Relaxed structures from a DFT study of interstitial H in amorphous In-Ga-Zn oxide (In:Ga:Zn = 1:3:2)

They can include metastable forms and reference structures, such as a clean host or a free molecule. Learned potentials proposed many of the starting structures, and made any amorphous part.

A periodic cell (Ga36HIn12O96Zn24, charge -1), relaxed in HSE06:
169
Lattice="12.8947 0 0 0 12.8947 0 0 0 12.8947" pbc="T T T"
O 11.653 0.133 0.042
O 9.495 10.607 0.042
O 6.688 10.106 0.097
O 9.621 2.848 0.309
Ga 10.61 4.418 0.253
O 11.227 8.31 0.282
O 6.287 6.925 0.465
O 6.289 12.752 0.54
O 3.268 7.37 0.612
O 6.932 2.984 0.739
Zn 3.452 3.184 0.712
Ga 0.689 4.891 0.847
O 12.186 3.71 0.975
In 5.088 8.525 0.967
O 4.103 10.346 1.006
Zn 2.27 11.139 1.093
O 0.906 9.659 1.206
Ga 7.585 11.429 1.305
Ga 6.166 1.428 1.408
In 6.722 5.02 1.399
O 10.276 5.686 1.544
Ga 10.08 9.611 1.534
O 8.941 12.837 1.483
O 0.299 6.545 1.583
Ga 10.75 12.494 1.576
O 2.215 4.356 1.673
Ga 11.471 7.072 1.705
Zn 1.81 7.885 1.708
O 0.896 1.571 1.887
O 4.486 2.001 2.015
O 11.338 10.849 2.103
Zn 8.985 1.835 2.152
O 8.451 9.934 2.36
O 2.831 12.203 2.686
O 5.106 4.664 2.762
Zn 4.54 11.391 2.761
Zn 2.441 1.144 2.902
In 12.195 2.514 2.873
O 10.889 8.354 2.854
O 6.392 11.299 2.867
O 11.171 0.698 2.976
O 7.171 1.551 2.986
O 7.909 5.453 3.031
O 4.934 7.845 3.002
Ga 9.669 5.013 3.201
In 12.757 9.821 3.264
O 9.982 3.178 3.352
Ga 1.92 4.325 3.468
O 1.514 8.531 3.532
Ga 4.666 3.026 3.566
Ga 4.507 6.178 3.623
O 0.127 4.256 3.76
O 2.837 2.829 4.012
O 2.716 5.896 3.983
Ga 7.626 10.404 3.97
O 0.604 11.596 4.122
O 10.811 5.928 4.321
Ga 7.164 0.622 4.54
Zn 4.523 8.904 4.548
Ga 12.111 12.811 4.545
O 3.961 10.732 4.633
O 8.258 12.044 4.564
O 12.81 1.594 4.774
Zn 7.25 5.836 4.816
Ga 1.826 7.337 4.851
Ga 2.294 11.553 4.925
In 10.483 7.922 5.013
O 5.477 2.448 5.063
O 11.872 9.439 5.129
O 9.073 9.643 5.215
Ga 12.228 5.013 5.298
O 5.37 5.971 5.257
Zn 9.446 2.936 5.362
O 6.436 9.536 5.374
In 10.058 11.526 5.416
O 2.615 0.361 5.593
O 0.447 6.556 5.713
O 8.415 7.131 5.671
O 3.381 7.859 5.748
O 8.229 4.453 5.767
O 5.946 12.733 5.775
O 8.054 1.615 5.882
In 1.31 2.096 6.189
Zn 5.226 10.976 6.161
Zn 6.8 3.273 6.257
O 10.822 4.017 6.252
Ga 7.843 8.714 6.298
In 4.345 1.194 6.39
O 1.827 10.435 6.434
O 0.416 4.045 6.6
Zn 12.816 10.185 6.561
Ga 4.33 6.574 6.689
Zn 9.467 5.63 6.817
O 12.478 12.153 6.779
O 3.079 2.679 7.035
O 10.828 7.103 6.957
H 0.374 12.518 7.193
Zn 1.141 5.689 7.397
In 7.316 0.247 7.469
O 3.093 5.501 7.489
O 9.301 11.927 7.479
Ga 11.773 3.15 7.652
O 0.043 1.69 7.821
Zn 11.085 0.085 7.941
O 4.318 10.823 7.854
O 6.286 3.869 7.983
O 5.49 7.042 8.022
Ga 2.664 10.04 7.997
O 5.397 1.087 8.127
O 10.355 1.869 8.087
O 8.366 8.937 8.064
Ga 11.878 7.632 8.344
O 12.418 9.426 8.332
Ga 3.158 3.905 8.352
Zn 6.732 5.599 8.606
O 6.858 11.37 8.589
O 8.672 5.965 8.736
O 2.941 8.382 8.672
Ga 8.562 10.713 8.672
O 0.395 6.602 8.896
O 7.699 1.462 9.05
O 11.611 4.284 9.08
Ga 6.104 2.446 9.171
Ga 8.938 7.71 9.361
Ga 5.317 10.745 9.416
O 1.742 3.683 9.491
Ga 4.529 7.734 9.502
O 1.78 10.781 9.534
Zn 0.266 1.062 9.633
Ga 9.347 1.863 9.602
O 11.961 12.287 9.579
O 4.322 3.351 9.718
Ga 12.826 10.647 9.655
O 2.136 0.656 9.839
O 10.703 7.536 9.782
Zn 10.02 4.98 9.887
Zn 1.692 7.572 9.979
O 5.502 9.102 10.17
O 9.219 10.479 10.296
Zn 2.766 2.325 10.548
O 6.077 5.878 10.486
O 9.212 3.388 10.616
In 0.13 4.28 10.581
O 3.4 6.69 10.577
Ga 2.619 12.041 10.694
O 4.434 11.674 10.785
O 9.756 0.682 10.933
O 6.47 2.995 10.979
Ga 5.21 4.342 11.026
O 8.204 7.866 11.044
O 12.651 2.2 11.255
Zn 11.605 7.205 11.449
O 12.195 10.423 11.367
In 10.547 11.728 11.391
O 0.525 7.954 11.485
O 11.239 5.272 11.629
Ga 7.181 6.581 11.788
Zn 8.15 9.691 11.779
Zn 10.875 1.763 12.07
Ga 8.002 3.3 12.058
O 1.375 5.195 12.063
Ga 3.065 6.054 12.253
O 2.626 2.036 12.388
O 1.8 12.071 12.354
Zn 5.207 11.376 12.539
O 4.315 4.669 12.565
O 8.047 5.123 12.552
Ga 12.836 9.276 12.602
In 0.85 1.03 12.8
